Relaxed surfaces of CoNi7Si8 (P-1)

Miller indices refer to the conventional cell with roughly a = 7.8 Å, b = 7.8 Å, c = 8.3 Å, alpha = 115.6°, beta = 115.6°, gamma = 94.8°. A slab's termination, or an adsorbate's site, needn't be the most stable one. Unless it was free, the lattice is the bulk crystal's, which may come from another functional.

A (11-2) slab (6 Co, 42 Ni and 48 Si atoms), relaxed in r2SCAN+rVV10:
96
Lattice="8.3454 0 0 -0.0082 11.1726 0 0 0 25.0879" pbc="T T F"
Ni 3.225 4.092 7.236
Ni 7.391 4.4 7.232
Si 1.219 5.324 7.232
Si 5.481 8.672 7.218
Ni 3.261 9.567 7.212
Ni 7.477 9.906 7.181
Si 1.332 10.878 7.225
Si 5.494 3.059 7.309
Si 3.847 0.543 7.648
Si 7.986 2.207 7.646
Si 3.948 6.199 7.692
Si 8.095 7.764 7.654
Co 6.055 1.029 8.083
Ni 1.904 1.775 8.071
Ni 6.159 6.633 8.07
Ni 1.976 7.333 8.074
Ni 0.83 3.838 9.021
Co 5.028 4.528 9.004
Ni 0.831 9.419 9.044
Ni 4.994 10.117 9.046
Si 3.133 3.247 9.294
Si 7.27 5.136 9.315
Si 3.118 8.82 9.307
Si 7.267 10.729 9.254
Si 1.395 0.396 9.724
Si 5.56 2.391 9.724
Si 1.364 5.99 9.743
Si 5.55 7.974 9.718
Ni 3.712 1.043 9.983
Ni 7.875 1.728 9.988
Ni 3.676 6.633 10.021
Ni 7.856 7.336 10.014
Ni 6.631 3.837 11.091
Ni 2.456 4.524 11.086
Ni 6.639 9.433 11.069
Ni 2.47 10.125 11.081
Si 0.578 3.232 11.296
Si 4.754 5.116 11.269
Si 0.587 8.816 11.347
Si 4.751 10.72 11.314
Si 3.016 2.345 11.73
Si 7.201 0.416 11.754
Si 7.229 6.035 11.762
Si 2.998 7.931 11.758
Ni 1.127 1.054 12
Ni 5.301 1.726 12.013
Co 1.147 6.65 11.995
Ni 5.312 7.309 11.992
Ni 4.063 3.846 13.075
Ni 8.237 4.518 13.088
Ni 4.044 9.436 13.095
Co 8.209 10.095 13.093
Si 2.163 5.156 13.334
Si 6.358 8.814 13.33
Si 2.127 10.709 13.326
Si 6.349 3.227 13.358
Si 0.424 7.929 13.741
Si 4.61 0.456 13.819
Si 0.441 2.34 13.792
Si 4.605 6.024 13.774
Ni 6.908 1.048 14.001
Ni 2.733 1.735 13.997
Ni 6.886 6.62 14.007
Ni 2.716 7.311 14.019
Ni 1.489 3.843 15.1
Ni 5.652 4.529 15.105
Ni 1.5 9.408 15.074
Ni 5.68 10.112 15.067
Si 7.992 10.754 15.345
Si 3.804 3.181 15.364
Si 7.969 5.175 15.364
Si 3.806 8.771 15.37
Si 2.094 0.435 15.773
Si 6.231 2.325 15.793
Si 2.089 6.016 15.834
Si 6.238 7.925 15.781
Ni 4.362 6.628 16.042
Ni 0.179 7.326 16.044
Co 4.337 1.043 16.084
Ni 0.189 1.733 16.067
Ni 7.46 3.797 17.017
Co 3.309 4.543 17.005
Ni 7.38 9.411 17.013
Ni 3.197 10.111 17.018
Si 1.378 3.365 17.442
Si 5.517 5.028 17.439
Si 1.26 8.98 17.434
Si 5.408 10.546 17.396
Si 3.87 2.512 17.779
Si 8.146 0.248 17.855
Ni 1.973 1.172 17.856
Ni 6.139 1.479 17.852
Si 8.024 5.867 17.862
Ni 1.879 6.838 17.907
Ni 6.095 7.177 17.876
Si 3.875 8.072 17.869

A (011) slab (6 Co, 42 Ni and 48 Si atoms), relaxed in r2SCAN+rVV10:
96
Lattice="7.5623 0 0 2.76 13.0996 0 0 0 26.4282" pbc="T T F"
Ni 5.721 11.298 7.898
Si 2.006 0.263 8.017
Si 7.904 11.684 8
Si 1.898 8.613 8.119
Ni 7.623 5.186 8.156
Si 5.232 9.111 8.191
Ni 2.708 2.381 8.346
Ni 7.418 9.49 8.484
Si 4.546 6.818 8.663
Ni 2.298 6.511 8.757
Si 6.047 3.803 8.872
Si 7.564 7.264 8.934
Co 4.155 0.317 8.958
Si 1.794 4.295 9.095
Ni 9.583 10.658 9.171
Ni 3.982 4.602 9.327
Ni 6.395 1.643 9.659
Si 1.031 1.913 9.655
Ni 3.524 8.677 9.768
Si 4.272 2.388 9.895
Co 6.107 5.841 10.013
Si 5.452 12.006 9.986
Si 8.65 12.582 10.14
Ni 3.315 12.836 10.19
Ni 5.727 9.823 10.569
Si 7.969 10.082 10.64
Ni 7.635 3.749 10.677
Si 2.004 7.202 10.845
Si 3.534 10.645 10.894
Ni 2.694 0.955 11.031
Si 5.063 7.607 11.068
Ni 7.334 7.878 11.204
Ni 2.281 5.005 11.369
Si 4.537 5.203 11.523
Ni 7.013 11.977 11.676
Si 6.108 2.289 11.774
Si 7.615 5.699 11.784
Si 1.683 2.821 12.03
Ni 2.014 9.15 11.959
Ni 3.926 3.012 12.142
Ni 6.435 0.107 12.415
Si 1.107 0.274 12.488
Co 3.514 7.008 12.616
Si 5.43 10.526 12.708
Si 4.209 0.831 12.847
Ni 6.123 4.228 12.9
Si 8.58 10.999 13.014
Ni 3.251 11.167 13.171
Ni 5.712 8.305 13.257
Si 7.945 8.473 13.414
Ni 7.642 2.145 13.528
Si 1.993 5.541 13.581
Si 3.533 8.946 13.72
Co 5.449 12.464 13.812
Si 5.096 6.099 13.94
Ni 7.33 6.266 14.014
Ni 2.277 3.36 14.286
Si 4.52 3.551 14.399
Ni 6.948 10.322 14.469
Si 6.15 0.673 14.644
Si 7.657 4.083 14.654
Ni 1.949 7.495 14.752
Si 1.665 1.17 14.905
Ni 3.922 1.368 15.059
Ni 9.191 11.594 15.224
Ni 3.508 5.418 15.397
Si 3.899 11.865 15.36
Si 5.429 8.827 15.534
Si 6.959 12.27 15.583
Ni 6.13 2.623 15.751
Si 8.556 9.39 15.788
Ni 3.236 9.649 15.86
Ni 5.648 6.636 16.238
Si 7.875 6.89 16.288
Co 7.659 0.531 16.415
Si 3.511 7.466 16.443
Si 1.93 3.985 16.533
Ni 5.439 10.795 16.66
Si 5.172 4.459 16.773
Ni 7.37 4.729 16.77
Ni 2.221 1.771 17.101
Si 4.409 2.077 17.333
Ni 6.942 8.814 17.257
Co 2.048 6.055 17.47
Si 8.961 12.208 17.494
Si 7.718 2.569 17.556
Ni 6.665 12.961 17.671
Si 4.417 12.654 17.765
Ni 9.107 9.982 17.944
Ni 3.495 3.992 18.082
Si 3.731 10.361 18.238
Ni 6.142 1.186 18.272
Si 7.065 10.859 18.309
Si 4.196 6.11 18.411
Si 8.621 7.788 18.428
Ni 3.242 8.174 18.531

A (10-2) slab (6 Co, 42 Ni and 48 Si atoms), relaxed in r2SCAN+rVV10 with the first 38 atoms held:
96
Lattice="7.5729 0 0 2.7663 13.0857 0 0 0 25.9085" pbc="T T F"
Ni 7.303 11.199 10.81
Si 6.47 1.507 10.895
Si 7.997 4.996 10.992
Ni 2.356 8.39 11.078
Si 1.997 2.056 11.198
Ni 4.249 2.253 11.299
Co 9.524 12.438 11.526
Si 4.174 12.609 11.631
Ni 3.86 6.275 11.743
Si 5.789 9.693 11.84
Si 4.592 0.071 11.969
Ni 6.473 3.464 12.034
Si 8.907 10.266 12.151
Ni 3.578 10.406 12.272
Ni 6.088 7.507 12.481
Si 8.336 7.698 12.561
Ni 0.418 1.353 12.722
Si 2.333 4.787 12.798
Si 3.881 8.219 12.89
Ni 5.796 11.653 12.966
Si 5.45 5.308 13.127
Ni 7.699 5.499 13.207
Ni 2.636 2.6 13.416
Si 4.879 2.739 13.537
Ni 7.314 9.542 13.654
Si 9.195 12.935 13.719
Si 7.998 3.312 13.848
Ni 2.354 6.731 13.944
Si 2.04 0.397 14.057
Co 4.263 0.568 14.162
Ni 9.538 10.753 14.389
Si 4.217 10.95 14.49
Ni 3.858 4.616 14.61
Si 5.79 8.009 14.695
Si 7.317 11.499 14.792
Ni 6.483 1.807 14.878
Si 8.89 8.559 14.998
Ni 3.57 8.756 15.099
Ni 8.024 4.312 7.466
Si 2.115 7.898 7.484
Co 2.651 5.709 7.918
Si 6.379 2.95 8.048
Si 4.829 5.964 8.012
Si 2.253 3.398 8.245
Si 8.005 6.398 8.158
Ni 7.323 12.601 8.33
Ni 2.41 9.861 8.435
Ni 4.363 3.816 8.616
Ni 6.783 0.842 8.835
Si 1.459 1.156 8.763
Ni 3.89 7.821 8.945
Si 4.551 1.611 9.037
Si 5.718 11.226 8.958
Ni 6.465 5.046 9.235
Si 9.056 11.718 9.305
Ni 3.681 12.078 9.419
Ni 6.076 9.103 9.742
Si 8.285 9.284 9.691
Ni 8.005 3.013 9.834
Si 2.302 6.414 9.969
Si 3.947 9.863 10.021
Ni 3.033 0.197 10.181
Si 5.507 6.941 10.246
Co 7.723 7.143 10.321
Ni 2.625 4.228 10.595
Si 4.877 4.44 10.741
Co 6.068 5.873 15.35
Si 8.29 6.077 15.439
Ni 3.181 12.769 15.511
Si 2.337 3.11 15.676
Si 3.909 6.586 15.727
Ni 5.8 9.987 15.824
Si 5.476 3.699 15.903
Ni 7.712 3.873 16.057
Ni 2.578 0.908 16.284
Si 4.761 1.223 16.375
Ni 7.319 7.922 16.481
Si 0.512 1.657 16.606
Ni 2.303 5.122 16.746
Si 9.232 11.378 16.663
Si 4.775 11.826 16.931
Ni 7.004 12.13 16.878
Ni 9.41 9.17 17.119
Ni 3.859 3.147 17.395
Si 3.96 9.62 17.389
Ni 6.484 0.402 17.48
Si 5.756 6.581 17.569
Si 7.402 10.023 17.636
Co 3.568 7.357 17.753
Si 8.967 7.05 17.883
Ni 5.916 4.385 18.063
Ni 5.75 8.701 18.222
Si 8.021 4.955 18.281
Si 3.875 5.268 18.41
Si 5.613 2.16 18.547
Ni 7.732 2.751 18.452

A (101) slab (6 Co, 42 Ni and 48 Si atoms), relaxed in r2SCAN+rVV10 with the first 40 atoms held:
96
Lattice="7.5729 0 0 -2.7682 13.0848 0 0 0 26.629" pbc="T T F"
Si 1.103 7.353 10.997
Ni 3.027 3.947 11.095
Si 2.674 10.278 11.203
Ni 4.927 10.094 11.325
Ni -0.128 12.987 11.522
Si 2.121 12.824 11.648
Si 6.427 2.662 11.843
Ni 4.535 6.049 11.758
Si -2.335 12.282 11.941
Ni -0.422 8.859 12.019
Si 2.038 2.099 12.154
Co 4.261 1.923 12.252
Co -0.817 4.817 12.486
Si 1.406 4.642 12.584
Ni 1.098 10.966 12.719
Si 3.011 7.544 12.796
Si 4.59 4.078 12.895
Ni 6.482 0.692 12.98
Si -1.445 7.001 13.089
Ni 0.803 6.838 13.216
Ni 3.322 9.732 13.413
Si -1.999 9.547 13.535
Ni 0.417 2.793 13.642
Si -0.427 12.472 13.741
Ni 3.032 5.591 13.927
Si 1.101 9.014 13.865
Ni 4.935 11.746 14.15
Si 2.692 11.92 14.088
Ni 2.634 1.576 14.388
Si 4.878 1.402 14.45
Ni 4.538 7.732 14.61
Si 6.468 4.309 14.673
Si 0.423 0.85 14.797
Ni -0.42 10.529 14.895
Si 1.995 3.775 15.003
Ni 4.247 3.591 15.125
Ni -0.807 6.485 15.322
Si 1.441 6.322 15.449
Si 2.979 9.244 15.643
Ni 1.088 12.631 15.558
Ni 1.163 8.188 7.534
Ni 3.289 6.863 8.015
Si 5.437 6.405 8.102
Si -0.53 9.481 8.124
Si 1.214 6.081 8.187
Si 3.015 9.128 8.254
Ni -2.324 12.896 8.42
Co 5.072 8.579 8.618
Si 2.046 11.239 8.784
Co -0.156 11.572 8.893
Si 6.365 1.127 8.995
Ni 4.578 4.576 9.112
Si 5.229 10.765 9.051
Si 2.24 0.757 9.201
Ni -0.407 7.303 9.23
Ni 4.356 0.286 9.505
Si 1.449 2.964 9.738
Ni 6.776 3.243 9.733
Ni 1.115 9.339 9.846
Si 4.538 2.487 10.003
Si 3 5.907 9.977
Ni 3.697 12.14 10.181
Ni 0.84 5.155 10.282
Si 6.208 5.404 10.299
Ni 3.295 8.101 10.598
Si 5.544 7.918 10.699
Ni 0.409 1.163 10.809
Si -0.422 10.811 10.91
Si 4.554 5.779 15.71
Ni 6.469 2.349 15.831
Si -1.396 8.665 15.913
Co 0.828 8.477 16.042
Si -2.104 11.154 16.385
Co 3.285 11.408 16.38
Ni 0.414 4.429 16.463
Si 1.148 10.638 16.641
Si 2.364 0.989 16.685
Ni 3.024 7.239 16.792
Ni 0.141 0.249 16.899
Si 5.466 0.494 16.869
Ni 2.532 3.206 17.147
Si 4.644 2.692 17.414
Ni 4.556 9.26 17.394
Ni -0.432 11.963 17.526
Si 0.515 2.363 17.642
Si -1.118 5.794 17.582
Ni 4.244 4.994 17.753
Si 2.018 5.338 17.857
Ni -0.951 7.99 18.044
Ni 6.417 3.67 18.218
Si 1.169 7.497 18.358
Si 2.901 10.533 18.414
Si 4.617 7.115 18.549
Ni 0.819 9.721 18.624
Si -1.332 10.19 18.597
Ni 2.981 8.464 19.145
